Relaxed structures: I41/amd Mo2N(100) on P63mc ZnS(10-10) [4H polytype]

3 cells of Mo2N(100) on 2 of ZnS(10-10), with [001] along [1-210]; the film is strained by −2.7% and −4.1% in the plane and +2.5% along its normal. The learned potential PET-MAD placed the film on the substrate, for up to three pairs of terminations. DFT then relaxed up to 6 Å on each side of the interface, with the rest of the substrate held and the rest of the film rigid, and the same atoms of each slab alone.

The interface (72 Mo, 36 N, 48 S and 48 Zn atoms), relaxed in r2SCAN+rVV10:
204
Lattice="7.5918 0 0 0 12.425 0 0 0 44.8" pbc="T T F"
S 3.791 0.62 6.516
S 7.587 0.62 6.516
Zn -0.001 2.664 7.196
Zn 3.795 2.664 7.196
S 1.896 9.954 7.647
S 5.692 9.954 7.647
Zn 1.893 12.233 7.577
Zn 5.689 12.233 7.577
S 1.896 3.836 7.742
S 5.692 3.836 7.742
Zn 1.893 6.008 8.321
Zn 5.689 6.008 8.321
Zn 3.795 9.543 8.791
Zn 7.59 9.543 8.791
S 3.792 7.029 8.899
S 7.588 7.029 8.899
S 1.897 0.694 9.893
S 5.693 0.694 9.893
Zn 1.897 2.979 10.026
Zn 5.693 2.979 10.026
S 3.795 3.869 11.036
S 7.591 3.869 11.036
Zn 3.795 12.41 11.045
Zn 7.591 12.41 11.045
Zn 0 6.196 11.108
Zn 3.796 6.196 11.108
S 0 10.081 11.07
S 3.795 10.081 11.07
S 1.898 6.989 12.15
S 5.694 6.989 12.15
Zn 1.898 9.319 12.15
Zn 5.694 9.319 12.15
S 0 0.776 13.246
S 3.796 0.776 13.246
Zn 0 3.107 13.246
Zn 3.796 3.107 13.246
S 1.898 3.886 14.342
S 5.694 3.886 14.342
Zn 1.898 6.209 14.342
Zn 5.694 6.209 14.342
S 1.898 10.098 14.342
S 5.694 10.098 14.342
Zn 1.898 12.422 14.342
Zn 5.694 12.422 14.342
S 0 6.989 15.438
S 3.796 6.989 15.438
Zn 0 9.319 15.438
Zn 3.796 9.319 15.438
S 1.898 0.776 16.533
S 5.694 0.776 16.533
Zn 1.898 3.107 16.533
Zn 5.694 3.107 16.533
S 0 3.886 17.629
S 3.796 3.886 17.629
Zn 0 6.209 17.629
Zn 3.796 6.209 17.629
S 0 10.098 17.629
S 3.796 10.098 17.629
Zn 0 12.422 17.629
Zn 3.796 12.422 17.629
S 1.898 6.989 18.725
S 5.694 6.989 18.725
Zn 1.898 9.319 18.725
Zn 5.694 9.319 18.725
S 0 0.776 19.821
S 3.796 0.776 19.821
Zn 0 3.107 19.821
Zn 3.796 3.107 19.821
Zn 1.897 6.112 20.832
Zn 5.721 6.091 20.831
S 1.913 10.15 20.872
S 5.734 10.162 20.885
Zn 1.898 0.063 20.963
S 1.9 3.822 21.025
Zn 5.687 0.09 21.052
S 5.691 3.8 21.059
S 3.813 6.983 21.744
S 0.011 7.002 21.796
Zn 3.82 9.304 21.844
Zn 0.038 9.328 21.924
S 1.83 0.778 23.178
S 5.585 0.753 23.324
Zn 1.87 3.09 23.306
Zn 5.675 3.069 23.38
Zn 3.801 6.022 23.799
Zn 0.026 6.082 23.871
S 3.825 10.111 24.012
S 0.089 10.114 24.126
Zn 7.565 0.141 24.499
S 0.006 3.897 24.471
Zn 3.55 0.037 24.612
S 3.729 3.862 24.57
Zn 5.734 9.126 24.717
S 1.955 6.933 24.767
S 5.673 6.872 24.772
Zn 2.013 9.189 25.102
N 5.678 0.5 26.896
N 5.699 8.83 27.049
N 0.125 2.511 27.111
Mo 3.595 4.56 27.116
N 5.652 4.626 27.136
Mo 0.08 0.466 27.246
Mo 0.153 4.57 27.182
N 0.107 6.687 27.155
Mo 2.152 6.652 27.173
Mo 5.609 6.709 27.248
N 0.108 10.844 27.165
Mo 3.717 0.501 27.312
Mo 2.166 2.52 27.258
Mo 5.635 2.554 27.269
Mo 0.184 8.779 27.287
Mo 3.672 8.793 27.329
Mo 2.167 10.889 27.278
Mo 5.611 10.876 27.281
Mo 5.832 0.497 29.333
N 1.956 2.551 29.307
Mo 7.488 2.576 29.277
Mo 1.764 4.63 29.329
N 3.813 4.623 29.342
Mo 5.864 4.65 29.254
Mo 7.485 6.685 29.262
Mo 5.843 8.742 29.316
N 1.956 10.849 29.348
Mo 7.484 10.84 29.287
N 3.803 0.495 29.406
Mo 4.015 2.573 29.407
N 1.942 6.696 29.39
Mo 3.984 6.682 29.368
Mo 1.736 8.764 29.417
N 3.785 8.771 29.365
Mo 4.024 10.847 29.373
Mo 1.747 0.488 29.452
Mo 0.193 0.486 31.524
N 5.756 0.491 31.472
N 0.011 2.551 31.497
Mo 0.178 4.62 31.488
Mo 3.706 4.626 31.543
N 5.747 4.628 31.507
N 0.012 6.696 31.509
Mo 2.052 6.691 31.536
Mo 5.58 6.692 31.505
N 5.756 8.769 31.469
N 0.013 10.837 31.517
Mo 5.572 10.841 31.549
Mo 3.719 0.498 31.57
Mo 2.051 2.56 31.574
Mo 5.576 2.565 31.56
Mo 0.192 8.77 31.551
Mo 3.716 8.763 31.578
Mo 2.057 10.839 31.568
Mo 1.77 0.485 33.668
Mo 5.846 0.487 33.669
Mo 3.981 2.558 33.664
Mo 7.495 2.555 33.669
Mo 1.77 4.627 33.668
Mo 5.846 4.628 33.669
Mo 3.981 6.699 33.664
Mo 7.495 6.697 33.669
Mo 1.77 8.769 33.668
Mo 5.846 8.77 33.669
Mo 3.981 10.841 33.664
Mo 7.495 10.839 33.669
N 3.794 0.486 33.802
N 1.952 2.555 33.804
N 3.794 4.628 33.802
N 1.952 6.697 33.804
N 3.794 8.769 33.802
N 1.952 10.839 33.804
Mo 0.267 0.483 35.831
N 5.778 0.485 35.808
Mo 5.48 2.555 35.832
N 7.555 2.554 35.811
Mo 0.267 4.625 35.831
N 5.778 4.626 35.808
Mo 5.48 6.697 35.832
N 7.555 6.695 35.811
Mo 0.267 8.767 35.831
N 5.778 8.768 35.808
Mo 5.48 10.838 35.832
N 7.555 10.837 35.811
Mo 3.707 0.484 35.98
Mo 2.036 2.554 35.978
Mo 3.707 4.625 35.98
Mo 2.036 6.695 35.978
Mo 3.707 8.767 35.98
Mo 2.036 10.837 35.978
Mo 5.901 0.487 37.841
Mo 7.439 2.558 37.843
Mo 5.901 4.629 37.841
Mo 7.439 6.7 37.843
Mo 5.901 8.77 37.841
Mo 7.439 10.841 37.843
Mo 1.889 0.487 37.991
Mo 3.858 2.557 37.988
Mo 1.889 4.628 37.991
Mo 3.858 6.699 37.988
Mo 1.889 8.77 37.991
Mo 3.858 10.84 37.988
N 3.963 0.484 38.319
N 1.782 2.556 38.325
N 3.963 4.625 38.319
N 1.782 6.697 38.325
N 3.963 8.767 38.319
N 1.782 10.839 38.325

The strained slab of I41/amd Mo2N(100) alone (72 Mo and 36 N atoms), relaxed in r2SCAN+rVV10:
108
Lattice="7.5918 0 0 0 12.425 0 0 0 25.6" pbc="T T F"
N 5.662 0.437 7.13
N 0.169 2.507 7.133
N 5.662 4.578 7.13
N 0.169 6.649 7.132
N 5.662 8.72 7.131
N 0.169 10.791 7.133
Mo 0.13 0.436 7.444
Mo 5.701 2.507 7.444
Mo 0.129 4.578 7.444
Mo 5.701 6.649 7.444
Mo 0.13 8.72 7.444
Mo 5.701 10.791 7.444
Mo 3.673 0.436 7.481
Mo 2.158 2.507 7.481
Mo 3.673 4.578 7.481
Mo 2.158 6.649 7.481
Mo 3.673 8.72 7.481
Mo 2.158 10.79 7.481
N 3.835 0.437 9.524
Mo 5.891 0.437 9.498
N 1.995 2.507 9.524
Mo 7.531 2.507 9.497
N 3.835 4.578 9.524
Mo 5.891 4.578 9.498
N 1.995 6.649 9.524
Mo 7.531 6.649 9.497
N 3.835 8.72 9.524
Mo 5.891 8.72 9.498
N 1.995 10.791 9.524
Mo 7.531 10.791 9.497
Mo 1.764 0.436 9.586
Mo 4.067 2.507 9.584
Mo 1.764 4.578 9.586
Mo 4.067 6.649 9.584
Mo 1.764 8.72 9.586
Mo 4.067 10.791 9.584
N 5.796 0.437 11.644
N 0.034 2.507 11.646
N 5.796 4.578 11.644
N 0.034 6.649 11.646
N 5.796 8.72 11.644
N 0.034 10.79 11.646
Mo 0.237 0.436 11.721
Mo 5.592 2.507 11.721
Mo 0.237 4.578 11.721
Mo 5.592 6.649 11.721
Mo 0.237 8.72 11.721
Mo 5.592 10.791 11.721
Mo 3.747 0.437 11.753
Mo 2.082 2.507 11.753
Mo 3.747 4.578 11.753
Mo 2.082 6.649 11.753
Mo 3.747 8.72 11.753
Mo 2.082 10.791 11.752
Mo 1.809 0.436 13.854
Mo 5.885 0.438 13.856
Mo 4.021 2.509 13.851
Mo 7.534 2.506 13.856
Mo 1.809 4.578 13.854
Mo 5.885 4.579 13.856
Mo 7.534 6.648 13.856
Mo 4.021 6.65 13.851
Mo 1.809 8.72 13.854
Mo 5.885 8.721 13.856
Mo 4.021 10.792 13.851
Mo 7.534 10.79 13.856
N 3.833 0.437 13.988
N 1.991 2.506 13.99
N 3.833 4.579 13.988
N 1.991 6.648 13.99
N 3.833 8.72 13.988
N 1.991 10.79 13.99
Mo 0.306 0.434 16.017
N 5.818 0.436 15.995
N 0.003 2.505 15.997
Mo 5.519 2.506 16.019
Mo 0.306 4.576 16.017
N 5.818 4.577 15.995
N 0.003 6.646 15.997
Mo 5.519 6.648 16.019
Mo 0.306 8.718 16.017
N 5.818 8.719 15.995
N 0.003 10.788 15.997
Mo 5.519 10.789 16.019
Mo 3.747 0.434 16.166
Mo 2.076 2.505 16.164
Mo 3.747 4.576 16.166
Mo 2.076 6.646 16.164
Mo 3.747 8.718 16.166
Mo 2.076 10.788 16.164
Mo 5.941 0.438 18.027
Mo 7.478 2.509 18.029
Mo 5.941 4.58 18.027
Mo 7.478 6.651 18.029
Mo 5.941 8.721 18.027
Mo 7.478 10.792 18.029
Mo 1.929 0.438 18.177
Mo 3.898 2.508 18.174
Mo 1.929 4.579 18.177
Mo 3.898 6.649 18.174
Mo 1.929 8.721 18.177
Mo 3.898 10.791 18.174
N 4.002 0.434 18.505
N 1.821 2.506 18.512
N 4.002 4.576 18.505
N 1.821 6.648 18.512
N 4.002 8.718 18.505
N 1.821 10.79 18.512
